Relaxed surfaces of Zn7BeTe8 (F-43m)

Miller indices refer to the conventional cell with roughly a = 12.1 Å. A slab's termination, or an adsorbate's site, needn't be the most stable one. Unless it was free, the lattice is the bulk crystal's, which may come from another functional.

A (110) slab (3 Be, 24 Te and 21 Zn atoms), relaxed in r2SCAN+rVV10 with the first 16 atoms held:
48
Lattice="8.5258 0 0 0 12.0573 0 0 0 25.0058" pbc="T T F"
Te 4.263 1.445 11.393
Te 0 1.507 11.481
Zn 2.14 3.014 11.49
Zn 6.386 3.014 11.49
Te 4.263 7.536 11.481
Zn 2.123 9.043 11.473
Zn 6.403 9.043 11.473
Te 0 7.473 11.57
Zn 0 0 13.613
Zn 4.263 0.012 13.613
Te 2.043 4.584 13.613
Te 6.483 4.584 13.613
Be 0 6.029 13.613
Zn 4.263 6.017 13.613
Te 2.131 10.55 13.613
Te 6.394 10.55 13.613
Te 0 1.354 6.948
Te 4.263 7.436 6.972
Te 0 7.491 7.064
Te 4.263 1.191 7.233
Zn 2.166 8.69 7.748
Zn 6.36 8.69 7.748
Zn 2.13 2.528 7.765
Zn 6.395 2.528 7.765
Zn 0 0.079 9.243
Zn 4.263 6.109 9.236
Te 2.134 4.552 9.348
Te 6.392 4.552 9.348
Zn 0 6.103 9.288
Be 4.263 0 9.358
Te 2.211 10.66 9.403
Te 6.315 10.66 9.403
Te 0 7.497 15.612
Te 0 1.572 15.71
Te 4.263 7.546 15.741
Te 4.263 1.506 15.781
Zn 2.135 3.103 15.84
Zn 6.39 3.103 15.84
Zn 2.128 9.083 15.812
Zn 6.398 9.083 15.812
Zn 0 11.651 17.349
Be 4.263 11.674 17.262
Zn 0 5.594 17.354
Zn 4.263 5.595 17.408
Te 2.256 10.549 17.989
Te 6.27 10.549 17.989
Te 2.125 4.382 18.133
Te 6.401 4.382 18.133

A (100) slab (2 Be, 16 Te and 14 Zn atoms), relaxed in r2SCAN+rVV10:
32
Lattice="8.5258 0 0 0 8.5258 0 0 0 26.3173" pbc="T T F"
Te 3.969 2.141 8.432
Te 4.557 6.385 8.432
Zn 6.394 2.068 8.467
Zn 2.132 6.458 8.467
Te 0.277 2 8.748
Te 8.249 6.526 8.748
Zn 4.263 0 10.034
Zn 4.263 4.263 10.047
Be 0 0 10.238
Zn 0 4.263 10.184
Te 6.439 0.034 11.587
Te 2.087 8.492 11.587
Te 6.356 4.228 11.662
Te 2.169 4.298 11.662
Zn 2.158 2.11 13.112
Zn 6.368 6.416 13.112
Zn 6.373 2.105 13.206
Zn 2.153 6.421 13.206
Te 0.035 2.094 14.655
Te 4.229 2.176 14.73
Te 4.297 6.35 14.73
Te 8.491 6.432 14.655
Zn 0 4.263 16.134
Be 4.263 4.263 16.08
Zn 0 0 16.27
Zn 4.263 0 16.284
Te 6.263 3.986 17.57
Te 2.263 4.54 17.57
Te 6.404 0.294 17.885
Zn 2.195 2.131 17.85
Zn 6.33 6.395 17.85
Te 2.122 8.232 17.885

A (331) slab (4 Be, 32 Te and 28 Zn atoms), relaxed in r2SCAN+rVV10 with the first 32 atoms held:
64
Lattice="8.5258 0 0 4.2629 18.5816 0 0 0 24.2952" pbc="T T F"
Be 4.263 0.978 9.904
Zn 8.526 0.967 9.907
Zn 6.403 10.267 9.896
Zn 10.649 10.267 9.896
Te 4.263 8.802 10.25
Te 6.483 18.154 10.236
Te 10.569 18.154 10.236
Te 8.526 8.761 10.35
Zn 2.14 4.403 11.295
Zn 6.386 4.403 11.295
Zn 4.263 13.703 11.285
Zn 8.526 13.692 11.287
Te 4.263 2.853 11.561
Te 8.526 2.934 11.633
Te 6.394 12.225 11.633
Te 10.657 12.225 11.633
Zn 4.263 7.813 12.673
Be 8.526 7.824 12.67
Zn 6.386 17.113 12.662
Zn 10.665 17.113 12.662
Te 2.043 6.418 13.002
Te 6.483 6.418 13.002
Te 8.526 15.648 13.016
Te 4.263 15.607 13.117
Zn 4.263 1.967 14.051
Zn 8.526 1.956 14.053
Zn 6.403 11.249 14.061
Zn 10.649 11.249 14.061
Te 8.526 9.698 14.327
Te 2.131 0.489 14.399
Te 6.394 0.489 14.399
Te 4.263 9.78 14.399
Te 8.526 1.545 7.259
Te 6.256 11.067 7.336
Te 10.796 11.067 7.336
Te 4.263 1.512 7.497
Zn 2.117 2.864 7.704
Zn 6.409 2.864 7.704
Zn 8.526 12.212 7.661
Be 4.263 12.315 7.75
Te 2.131 5.272 8.637
Te 6.395 5.272 8.637
Te 4.263 14.554 8.647
Te 8.526 14.6 8.66
Zn 4.263 6.612 9.038
Zn 6.394 15.937 9.045
Zn 10.657 15.937 9.045
Zn 8.526 6.594 9.083
Be 4.263 14.429 15.46
Zn 2.104 5.223 15.551
Zn 6.421 5.223 15.551
Zn 8.526 14.476 15.574
Te 4.263 3.812 15.829
Te 6.298 13.123 15.82
Te 10.754 13.123 15.82
Te 8.526 3.749 15.904
Zn 8.526 8.143 16.414
Zn 4.263 8.151 16.422
Zn 6.395 17.362 16.361
Zn 10.657 17.362 16.361
Te 4.263 16.214 17.154
Te 2.13 7.154 17.377
Te 6.395 7.154 17.377
Te 8.526 16.435 17.384

A (210) slab (4 Be, 32 Te and 28 Zn atoms), relaxed in r2SCAN+rVV10 with the first 20 atoms held:
64
Lattice="12.0573 0 0 -6.0287 13.4805 0 0 0 25.0444" pbc="T T F"
Te 4.584 8.734 11.09
Te 7.473 1.938 11.202
Te 1.507 2.022 11.174
Te -1.507 8.762 11.174
Zn 0 0 11.848
Be 6.029 0 11.848
Zn 9.043 6.73 11.843
Zn 3.014 6.751 11.853
Te 4.521 4.718 12.522
Te -4.521 11.458 12.522
Te 1.445 11.542 12.494
Te -1.445 4.746 12.606
Zn 3.014 2.691 13.207
Zn 9.043 2.701 13.186
Zn 0.012 9.436 13.196
Zn 6.017 9.436 13.196
Te 4.584 0.646 13.786
Te 10.55 0.674 13.87
Te 1.445 7.33 13.898
Te 7.536 7.414 13.87
Te 7.552 0.792 6.791
Te 4.766 7.662 7.102
Te 4.692 3.4 8.183
Zn 3.635 5.761 8.249
Te 1.67 10.137 8.195
Zn 0.547 12.461 8.189
Te -1.295 3.245 8.27
Te -4.29 9.827 8.32
Zn 9.001 4.878 8.658
Zn 5.952 11.411 8.698
Zn 8.797 1.478 8.858
Be 5.987 8.18 9.007
Zn 0.447 8.4 9.54
Zn 3.495 1.667 9.57
Te 1.508 6.055 9.777
Te 7.343 6.19 9.915
Te -1.409 12.832 9.937
Te 4.384 12.911 9.861
Zn 5.935 3.942 10.417
Zn 2.938 10.72 10.416
Zn -0.075 4.036 10.477
Zn -3.062 10.783 10.452
Be -0.065 5.38 14.558
Zn 5.997 5.434 14.595
Zn -3.087 12.146 14.614
Zn 2.964 12.18 14.572
Te 1.24 3.276 15.099
Te -1.676 9.93 15.143
Te 7.613 3.467 15.306
Te 4.581 10.197 15.305
Zn 6.515 1.164 15.444
Zn 3.457 7.884 15.465
Zn -0.221 0.988 16.218
Zn 2.963 4.637 16.216
Zn -3.179 7.762 16.168
Zn 0.009 11.35 16.221
Te -1.213 6.069 16.572
Te -4.444 12.66 16.749
Be 6.593 10.5 16.753
Zn 9.77 3.765 16.912
Te 4.768 6.182 16.88
Te 1.77 12.937 16.881
Te 7.377 8.707 17.97
Te 10.511 1.79 18.214
